Relaxed structures: P31c Si3N4(10-10) on P21/c Ba3P14(010)

3 cells of Si3N4(10-10) on 2 of Ba3P14(010), with [1-21-3] along [101]; the film is strained by +4.7% and −4.4% in the plane and −0.3% along its normal. The learned potential PET-MAD placed the film on the substrate, for up to three pairs of terminations. DFT then relaxed up to 6 Å on each side of the interface, with the rest of the substrate held and the rest of the film rigid, and the same atoms of each slab alone.

The strained slab of P31c Si3N4(10-10) alone (144 N and 108 Si atoms), relaxed in r2SCAN+rVV10:
252
Lattice="-0.0787 9.9853 0 -13.0729 0 0 0 0 33.6" pbc="T T F"
N -3.451 0.657 6.666
N -10.339 1.773 6.747
N -12.188 3.987 6.666
N -6.008 5.101 6.747
N -7.86 7.314 6.667
N -1.677 8.429 6.747
N -7.799 0.333 7.278
Si -11.612 2.571 7.322
N -3.468 3.661 7.278
Si -7.282 5.899 7.322
N -12.21 6.99 7.278
Si -2.951 9.227 7.321
Si -3.36 2 7.559
Si -12.101 5.33 7.559
Si -7.769 8.657 7.559
Si -9.44 0.903 7.818
Si -5.109 4.231 7.818
Si -0.778 7.56 7.818
Si -6.976 1.523 8.515
Si -2.645 4.851 8.515
Si -11.387 8.18 8.515
N -6.231 3.141 8.747
N -1.9 6.469 8.746
N -10.641 9.798 8.746
N -12.335 2.103 8.862
N -8.005 5.432 8.863
N -3.674 8.759 8.862
N -8.575 1.829 9.025
N -4.244 5.157 9.025
N -12.986 8.486 9.025
N -3.545 1.612 9.213
N -12.287 4.941 9.213
N -7.956 8.269 9.214
N -6.05 0.337 9.413
N -1.719 3.665 9.412
N -10.461 6.995 9.413
Si -4.357 0.148 9.662
Si -13.098 3.476 9.661
Si -8.767 6.805 9.662
Si -11.48 0.912 9.911
Si -7.149 4.24 9.911
Si -2.818 7.568 9.911
Si -2.796 2.643 10.346
Si -11.537 5.972 10.346
Si -7.206 9.3 10.346
Si -8.793 1.845 10.686
Si -4.462 5.174 10.686
Si -0.131 8.502 10.686
N -10.471 1.992 10.931
N -6.139 5.32 10.931
N -1.808 8.649 10.931
N -7.953 3.293 11.171
N -3.622 6.622 11.171
N -12.363 9.95 11.171
N -8.135 0.34 11.29
N -12.769 3.286 11.338
N -3.803 3.668 11.289
N -8.438 6.615 11.339
N -12.545 6.997 11.29
N -4.107 9.944 11.339
N -1.897 1.671 11.455
N -10.639 4.999 11.455
N -6.307 8.328 11.455
Si -2.382 0.027 11.79
Si -11.123 3.356 11.791
Si -6.792 6.684 11.79
Si -0.796 2.588 12.425
Si -9.537 5.916 12.425
Si -5.206 9.245 12.425
Si -12.2 0.078 12.919
Si -7.869 3.407 12.919
Si -3.538 6.735 12.919
Si -7.738 0.328 12.959
Si -3.407 3.656 12.959
Si -12.148 6.984 12.959
N -6.042 0.537 13.205
N -1.71 3.865 13.205
N -10.452 7.194 13.205
N -10.618 0.192 13.544
N -0.011 1.477 13.502
N -8.45 1.856 13.462
N -10.917 3.143 13.505
N -6.287 3.52 13.544
N -8.752 4.806 13.502
N -4.119 5.184 13.462
N -6.586 6.471 13.505
N -1.955 6.848 13.544
N -4.421 8.134 13.502
N -12.86 8.512 13.462
N -2.254 9.799 13.505
N -3.875 2.201 13.796
N -12.616 5.53 13.796
N -8.285 8.858 13.796
Si -5.572 1.991 14.04
Si -1.24 5.319 14.04
Si -9.982 8.648 14.04
Si -10.033 1.742 14.084
Si -5.702 5.071 14.084
Si -1.37 8.399 14.084
Si -2.938 0.952 14.589
Si -11.679 4.28 14.589
Si -7.348 7.609 14.589
Si -0.164 1.756 15.215
Si -8.906 5.084 15.215
Si -4.574 8.413 15.215
N -4.022 0.054 15.596
N -1.816 1.671 15.641
N -12.764 3.382 15.596
N -10.558 4.999 15.641
N -8.432 6.71 15.596
N -6.226 8.328 15.641
N -5.97 1.976 15.726
N -1.639 5.304 15.726
N -10.38 8.633 15.726
N -10.081 1.6 15.811
N -5.75 4.928 15.811
N -1.418 8.257 15.811
N -12.562 0.416 16.103
N -8.23 3.744 16.103
N -3.899 7.073 16.103
Si -10.886 0.154 16.371
Si -6.554 3.483 16.371
Si -2.223 6.811 16.371
Si -4.95 1.003 16.744
Si -0.618 4.332 16.744
Si -9.36 7.66 16.744
Si -9.319 2.663 16.944
Si -4.987 5.992 16.944
Si -0.656 9.32 16.944
Si -2.183 1.821 17.319
Si -10.924 5.149 17.319
Si -6.593 8.478 17.319
N -3.859 2.082 17.585
N -12.6 5.411 17.585
N -8.269 8.739 17.585
N -1.381 3.269 17.877
N -10.122 6.597 17.877
N -5.791 9.925 17.877
N -10.519 0.007 18.05
N -1.599 0.311 17.958
N -6.188 3.335 18.05
N -10.34 3.639 17.958
N -1.857 6.664 18.05
N -6.009 6.968 17.958
N -8.394 1.719 18.098
N -4.063 5.048 18.098
N -12.805 8.376 18.098
Si -8.868 0.092 18.477
Si -4.536 3.42 18.477
Si -0.205 6.748 18.477
Si -7.307 2.615 19.103
Si -2.976 5.944 19.103
Si -11.717 9.272 19.103
Si -5.664 0.078 19.605
Si -1.202 0.328 19.645
Si -1.333 3.407 19.605
Si -9.943 3.656 19.645
Si -10.074 6.735 19.605
Si -5.612 6.984 19.645
N -12.578 0.537 19.89
N -8.247 3.865 19.89
N -3.915 7.194 19.89
N -1.914 1.856 20.147
N -10.655 5.184 20.147
N -6.324 8.512 20.147
N -4.082 0.192 20.23
N -6.547 1.477 20.187
N -4.381 3.143 20.191
N -12.823 3.52 20.23
N -2.216 4.806 20.187
N -13.122 6.471 20.191
N -8.492 6.848 20.23
N -10.957 8.134 20.187
N -8.791 9.799 20.191
N -10.411 2.201 20.481
N -6.08 5.53 20.481
N -1.748 8.858 20.481
Si -12.108 1.991 20.726
Si -7.777 5.319 20.726
Si -3.445 8.648 20.726
Si -3.497 1.742 20.77
Si -12.238 5.071 20.77
Si -7.907 8.399 20.77
Si -9.474 0.952 21.274
Si -5.143 4.28 21.274
Si -0.811 7.609 21.274
Si -6.717 1.743 21.887
Si -2.386 5.071 21.887
Si -11.127 8.399 21.887
N -10.57 0.041 22.256
N -8.362 1.649 22.337
N -6.239 3.37 22.256
N -4.03 4.977 22.337
N -1.907 6.698 22.256
N -12.772 8.306 22.337
N -12.494 1.993 22.416
N -8.163 5.321 22.416
N -3.832 8.65 22.416
N -3.543 1.613 22.508
N -12.284 4.941 22.508
N -7.953 8.27 22.508
N -6.049 0.398 22.758
N -1.717 3.727 22.758
N -10.459 7.055 22.758
Si -4.391 0.174 23.03
Si -0.06 3.502 23.03
Si -8.801 6.831 23.03
Si -11.498 0.962 23.398
Si -7.167 4.29 23.398
Si -2.836 7.619 23.398
Si -2.753 2.656 23.684
Si -11.495 5.984 23.684
Si -7.163 9.313 23.684
Si -8.673 1.785 24.024
Si -4.342 5.114 24.024
Si -13.083 8.442 24.024
N -10.377 2.038 24.255
N -6.046 5.367 24.255
N -1.714 8.695 24.255
N -7.855 3.218 24.522
N -3.524 6.546 24.522
N -12.265 9.875 24.522
N -4.034 0.105 24.701
N -8.045 0.335 24.727
N -1.728 1.634 24.731
N -12.776 3.433 24.701
N -3.714 3.663 24.727
N -10.47 4.963 24.731
N -8.444 6.762 24.701
N -12.455 6.992 24.727
N -6.138 8.291 24.731
Si -2.378 0.108 24.8
Si -11.119 3.437 24.8
Si -6.788 6.765 24.8
Si -0.651 2.553 25.934
Si -9.393 5.882 25.934
Si -5.061 9.21 25.934
Si -12.359 0.133 26.254
Si -7.411 0.765 26.319
Si -8.027 3.462 26.254
Si -3.08 4.094 26.319
Si -3.696 6.79 26.254
Si -11.822 7.422 26.319
N -12.573 1.657 26.733
N -8.241 4.986 26.733
N -3.91 8.314 26.733
N -5.984 0.215 26.781
N -1.653 3.543 26.781
N -10.395 6.872 26.781
N -8.271 2.019 26.946
N -3.94 5.347 26.946
N -12.681 8.675 26.946
